Relaxed crystal structures

GaB (Fmmm), relaxed in r2SCAN:
{"group": "Fmmm", "cell": {"a": 3.075, "b": 5.297, "c": 11.651}, "sites": [["Ga", "8i", 0, 0, 0.1504], ["B", "8h", 0, 0.3338, 0]]}

GaB (P-3), relaxed in r2SCAN:
{"group": "P-3", "cell": {"a": 4.812, "c": 15.801}, "sites": [["B", "6g", 0.1205, -0.1202, -0.0871], ["B", "6g", 0.1971, -0.197, 0.0204], ["Ga", "2d", "2/3", "1/3", 0.1631], ["Ga", "2d", "1/3", "2/3", 0.2782], ["Ga", "2c", 0, 0, 0.2473], ["Ga", "6g", 0.338, 0.0094, 0.4216]]}

GaB (P-3), relaxed in r2SCAN:
{"group": "P-3", "cell": {"a": 4.95, "c": 14.065}, "sites": [["B", "6g", 0.0998, -0.1343, -0.0962], ["B", "6g", 0.1864, -0.2066, 0.0206], ["Ga", "6g", -0.0055, 0.3592, 0.2351], ["Ga", "6g", -0.3306, -0.0082, 0.4053]]}

GaB (P-1), relaxed in r2SCAN:
{"group": "P-1", "cell": {"a": 4.826, "b": 5.106, "c": 14.154, "alpha": 97.29, "beta": 92.42, "gamma": 61.76}, "sites": [["B", "2i", -0.1039, 0.2333, 0.101], ["B", "2i", 0.0157, 0.3289, -0.0002], ["B", "2i", -0.3447, 0.3287, 0.0001], ["B", "2i", 0.0916, -0.1558, 0.101], ["B", "2i", 0.3005, 0.024, 0.0626], ["B", "2i", -0.3091, 0.0241, 0.0633], ["Ga", "2i", -0.1953, 0.4708, 0.2398], ["Ga", "2i", 0.1797, -0.2878, 0.2408], ["Ga", "2i", 0.4763, 0.0855, 0.2274], ["Ga", "2i", 0.1641, 0.1251, 0.3935], ["Ga", "2i", -0.1559, 0.7987, 0.4127], ["Ga", "2i", 0.5196, -0.5528, 0.4041]]}

GaB (Im-3), relaxed in r2SCAN:
{"group": "Im-3", "cell": {"a": 8.806}, "sites": [["B", "24g", 0, 0.0992, 0.163], ["Ga", "24g", 0, 0.2302, 0.3604]]}

GaB (P-1), relaxed in r2SCAN:
{"group": "P-1", "cell": {"a": 4.852, "b": 5.041, "c": 45.006, "alpha": 88.33, "beta": 88.32, "gamma": 61.43}, "sites": [["B", "2i", -0.1143, 0.212, 0.0308], ["B", "2i", 0.015, 0.3285, -0.0009], ["B", "2i", -0.3427, 0.3286, -0.0009], ["B", "2i", 0.0869, -0.192, 0.0329], ["B", "2i", 0.2903, 0.0012, 0.0197], ["B", "2i", -0.3018, 0.0004, 0.0197], ["B", "2i", -0.4653, 0.8655, 0.1208], ["B", "2i", -0.3458, 0.999, 0.089], ["B", "2i", -0.7017, 0.9992, 0.089], ["B", "2i", -0.2701, 0.4725, 0.1217], ["B", "2i", -0.0599, 0.6704, 0.1085], ["B", "2i", -0.6695, 0.6696, 0.1085], ["B", "2i", -0.245, 0.4578, 0.0584], ["B", "2i", -0.3753, 0.3414, 0.0902], ["B", "2i", -0.0157, 0.3412, 0.0902], ["B", "2i", -0.4478, 0.8647, 0.0568], ["B", "2i", -0.6495, 0.671, 0.0694], ["B", "2i", -0.0599, 0.6718, 0.0694], ["Ga", "2i", 0.4193, 0.0681, 0.1629], ["Ga", "2i", -0.1725, 0.2653, 0.1653], ["Ga", "2i", 0.1246, 0.6655, 0.1584], ["Ga", "2i", -0.4507, 0.8872, 0.2149], ["Ga", "2i", -0.2499, 0.306, 0.2218], ["Ga", "2i", 0.1333, 0.6509, 0.2333], ["Ga", "2i", 0.2074, 0.1197, 0.2631], ["Ga", "2i", 0.0392, 0.6821, 0.2908], ["Ga", "2i", -0.3545, 0.2765, 0.2857], ["Ga", "2i", 0.4825, 0.8076, 0.3121], ["Ga", "2i", 0.3624, 0.0492, 0.3625], ["Ga", "2i", 0.0431, 0.622, 0.3488], ["Ga", "2i", -0.1547, 0.0758, 0.386], ["Ga", "2i", 0.5253, 0.6262, 0.406], ["Ga", "2i", 0.9705, -0.2779, 0.4324], ["Ga", "2i", 0.4803, 0.2344, 0.4534], ["Ga", "2i", 0.2211, -0.1134, 0.4757], ["Ga", "2i", 0.8231, 0.4803, 0.4788]]}

GaB (P-1), relaxed in r2SCAN:
{"group": "P-1", "cell": {"a": 4.849, "b": 5.184, "c": 44.573, "alpha": 89.8, "beta": 89.95, "gamma": 60.57}, "sites": [["B", "2i", -0.1084, 0.2143, 0.0311], ["B", "2i", 0.0141, 0.3282, -0.0008], ["B", "2i", -0.3447, 0.3275, -0.0008], ["B", "2i", 0.0944, -0.1853, 0.0331], ["B", "2i", 0.2964, 0, 0.0198], ["B", "2i", -0.2999, 0.0059, 0.02], ["B", "2i", -0.4352, 0.8733, 0.1218], ["B", "2i", -0.3254, 0.0068, 0.0899], ["B", "2i", -0.6825, 0.0068, 0.0899], ["B", "2i", -0.2447, 0.4863, 0.1225], ["B", "2i", -0.0318, 0.6767, 0.1094], ["B", "2i", -0.6482, 0.6843, 0.1095], ["B", "2i", -0.2301, 0.4638, 0.0588], ["B", "2i", -0.3543, 0.3503, 0.0908], ["B", "2i", 0.0072, 0.3499, 0.0908], ["B", "2i", -0.4338, 0.8663, 0.0573], ["B", "2i", -0.6355, 0.6815, 0.0699], ["B", "2i", -0.0407, 0.6738, 0.0699], ["Ga", "2i", 0.461, 0.0694, 0.1651], ["Ga", "2i", 0.8569, 0.2963, 0.1659], ["Ga", "2i", 0.1582, 0.6837, 0.1609], ["Ga", "2i", 0.6605, 0.6848, 0.2121], ["Ga", "2i", 0.6593, 0.1849, 0.2179], ["Ga", "2i", 0.1605, 0.6858, 0.2406], ["Ga", "2i", 0.1594, 0.1862, 0.2446], ["Ga", "2i", 0.1603, 0.6797, 0.2974], ["Ga", "2i", 0.1614, 0.1792, 0.301], ["Ga", "2i", 0.6588, 0.6801, 0.325], ["Ga", "2i", 0.6628, 0.1783, 0.3256], ["Ga", "2i", 0.6669, 0.6717, 0.3817], ["Ga", "2i", 0.6661, 0.1719, 0.3823], ["Ga", "2i", 0.1686, 0.6686, 0.408], ["Ga", "2i", 0.166, 0.1729, 0.4089], ["Ga", "2i", 0.1021, 0.6976, 0.4646], ["Ga", "2i", 0.0894, 0.1973, 0.4657], ["Ga", "2i", 0.4013, 0.2972, 0.5098]]}

GaB (P1), relaxed in r2SCAN:
{"group": "P1", "cell": {"a": 4.847, "b": 5.211, "c": 44.589, "alpha": 89.93, "beta": 90.8, "gamma": 60.33}, "sites": [["B", "1a", -0.1084, 0.2143, 0.0306], ["B", "1a", 0.0087, 0.3303, -0.0013], ["B", "1a", -0.3503, 0.3295, -0.0013], ["B", "1a", 0.0951, -0.1847, 0.0326], ["B", "1a", 0.2952, 0.0001, 0.0193], ["B", "1a", -0.3022, 0.0076, 0.0195], ["B", "1a", -0.4195, 0.8673, 0.1213], ["B", "1a", -0.3152, 0.0031, 0.0893], ["B", "1a", -0.6725, 0.003, 0.0893], ["B", "1a", -0.2287, 0.4812, 0.1219], ["B", "1a", -0.0176, 0.6712, 0.1088], ["B", "1a", -0.6351, 0.6801, 0.1089], ["B", "1a", -0.2247, 0.4621, 0.0583], ["B", "1a", -0.3436, 0.3466, 0.0902], ["B", "1a", 0.0182, 0.3464, 0.0902], ["B", "1a", -0.4291, 0.864, 0.0568], ["B", "1a", -0.6289, 0.6799, 0.0693], ["B", "1a", -0.0331, 0.6705, 0.0693], ["B", "1a", 0.0983, -0.2101, -0.0317], ["B", "1a", -0.0189, -0.326, 0.0003], ["B", "1a", 0.3402, -0.3253, 0.0002], ["B", "1a", -0.105, 0.1888, -0.0336], ["B", "1a", -0.3053, 0.0041, -0.0203], ["B", "1a", 0.2921, -0.0035, -0.0206], ["B", "1a", 0.4117, -0.8625, -0.1223], ["B", "1a", 0.3061, 0.0009, -0.0904], ["B", "1a", 0.6628, 0.0019, -0.0904], ["B", "1a", 0.2162, -0.4759, -0.123], ["B", "1a", 0.0101, -0.6663, -0.11], ["B", "1a", 0.6227, -0.6746, -0.1099], ["B", "1a", 0.2149, -0.4578, -0.0594], ["B", "1a", 0.3334, -0.3417, -0.0914], ["B", "1a", -0.0279, -0.342, -0.0914], ["B", "1a", 0.4191, -0.8599, -0.0578], ["B", "1a", 0.6191, -0.6751, -0.0704], ["B", "1a", 0.0233, -0.6666, -0.0705], ["Ga", "1a", 0.4843, 0.0604, 0.1646], ["Ga", "1a", 0.8794, 0.2886, 0.1653], ["Ga", "1a", 0.18, 0.6759, 0.1604], ["Ga", "1a", 0.6903, 0.6757, 0.2116], ["Ga", "1a", 0.6896, 0.1759, 0.2172], ["Ga", "1a", 0.1955, 0.6773, 0.2402], ["Ga", "1a", 0.1934, 0.1787, 0.2438], ["Ga", "1a", 0.2046, 0.6645, 0.2968], ["Ga", "1a", 0.2053, 0.1642, 0.3001], ["Ga", "1a", 0.7094, 0.664, 0.324], ["Ga", "1a", 0.7092, 0.1642, 0.3246], ["Ga", "1a", 0.7193, 0.6539, 0.3806], ["Ga", "1a", 0.7194, 0.1539, 0.3812], ["Ga", "1a", 0.224, 0.6524, 0.4068], ["Ga", "1a", 0.2238, 0.1525, 0.4069], ["Ga", "1a", 0.2343, 0.6457, 0.4633], ["Ga", "1a", 0.2341, 0.1458, 0.4634], ["Ga", "1a", 0.739, 0.6426, 0.4893], ["Ga", "1a", 0.7388, 0.1427, 0.4893], ["Ga", "1a", 0.7487, 0.6413, 0.5458], ["Ga", "1a", 0.749, 0.1412, 0.5459], ["Ga", "1a", 0.2529, 0.6353, 0.5717], ["Ga", "1a", 0.2548, 0.1342, 0.572], ["Ga", "1a", 0.2643, 0.6469, 0.6281], ["Ga", "1a", 0.2658, 0.1464, 0.6285], ["Ga", "1a", 0.7695, 0.6332, 0.6538], ["Ga", "1a", 0.772, 0.1327, 0.6549], ["Ga", "1a", 0.7845, 0.6667, 0.7102], ["Ga", "1a", 0.7789, 0.1698, 0.7115], ["Ga", "1a", 0.2952, 0.6338, 0.737], ["Ga", "1a", 0.2833, 0.1382, 0.7373], ["Ga", "1a", 0.526, 0.6473, 0.7893], ["Ga", "1a", 0.1471, 0.3623, 0.7898], ["Ga", "1a", 0.4939, 0.9716, 0.8333], ["Ga", "1a", 0.1231, 0.7096, 0.8335], ["Ga", "1a", 0.8247, 0.2974, 0.8398]]}

GaB (P-1), relaxed in r2SCAN:
{"group": "P-1", "cell": {"a": 4.84, "b": 5.171, "c": 45.423, "alpha": 89.82, "beta": 86.65, "gamma": 60.48}, "sites": [["B", "2i", -0.1168, 0.1942, 0.0326], ["B", "2i", 0.0136, 0.3284, 0.0008], ["B", "2i", -0.3453, 0.3277, 0.0008], ["B", "2i", 0.0874, -0.2066, 0.0306], ["B", "2i", 0.2869, -0.0012, 0.0196], ["B", "2i", -0.3103, 0.0054, 0.0195], ["B", "2i", -0.6431, 1.1579, 0.1197], ["B", "2i", -0.3784, 0.0168, 0.0883], ["B", "2i", -0.735, 0.0152, 0.0884], ["B", "2i", -0.0422, 0.3501, 0.1077], ["B", "2i", 0.1562, 0.5446, 0.1204], ["B", "2i", -0.7082, 0.6736, 0.0894], ["B", "2i", -0.4121, 0.337, 0.0688], ["B", "2i", -0.427, 0.3446, 0.1078], ["B", "2i", -0.0068, 0.3431, 0.0687], ["B", "2i", -0.6048, 1.1481, 0.0563], ["B", "2i", -0.8096, 0.5509, 0.0579], ["B", "2i", -0.0693, 0.6724, 0.0893], ["Ga", "2i", 0.4118, -0.0234, 0.1624], ["Ga", "2i", 0.7303, 0.3527, 0.1593], ["Ga", "2i", 0.0472, 0.7382, 0.1637], ["Ga", "2i", 0.213, 0.3796, 0.2082], ["Ga", "2i", 0.6509, 0.8507, 0.2168], ["Ga", "2i", 0.7271, 0.3318, 0.2318], ["Ga", "2i", 0.6412, 0.7455, 0.2781], ["Ga", "2i", 0.6568, 0.2379, 0.2852], ["Ga", "2i", 0.1372, 0.769, 0.3086], ["Ga", "2i", 0.1224, 0.2794, 0.3096], ["Ga", "2i", 0.0939, 0.7351, 0.3644], ["Ga", "2i", 0.1046, 0.2297, 0.365], ["Ga", "2i", 0.5787, 0.7562, 0.391], ["Ga", "2i", 0.5798, 0.2565, 0.3907], ["Ga", "2i", 0.5383, 0.7375, 0.4465], ["Ga", "2i", 0.5392, 0.2368, 0.4463], ["Ga", "2i", 0.0195, 0.7569, 0.4723], ["Ga", "2i", 0.0196, 0.2569, 0.4721]]}

GaB (C2/m), relaxed in r2SCAN:
{"group": "C2/m", "cell": {"a": 30.691, "b": 4.554, "c": 4.923, "beta": 100.73}, "sites": [["B", "4i", -0.0015, 0, -0.3377], ["B", "8j", 0.0407, 0.1857, 0.1874], ["B", "4i", 0.0489, 0, -0.1082], ["B", "8j", 0.0149, 0.3151, -0.1433], ["Ga", "4i", 0.5932, 0, 0.3734], ["Ga", "4i", 0.1041, 0, -0.2981], ["Ga", "4i", 0.6466, 0, -0.0541], ["Ga", "4i", 0.1528, 0, -0.7264], ["Ga", "4i", 0.2293, 0, -0.4215], ["Ga", "4i", 0.7258, 0, -0.1213]]}

GaB (Cccm), relaxed in r2SCAN:
{"group": "Cccm", "cell": {"a": 6.416, "b": 24.64, "c": 8.328}, "sites": [["Ga", "8h", 0, 0.0495, 0.25], ["Ga", "8l", 0.1392, 0.4265, 0], ["Ga", "8l", 0.2358, 0.527, 0], ["Ga", "8l", 0.2479, 0.1777, 0], ["Ga", "16m", 0.2041, 0.385, 0.2905], ["B", "8l", 0.0278, 0.7172, 0], ["B", "8l", 0.0411, 0.7894, 0], ["B", "16m", 0.0974, 0.2479, 0.3223], ["B", "16m", 0.2392, 0.307, 0.3902]]}
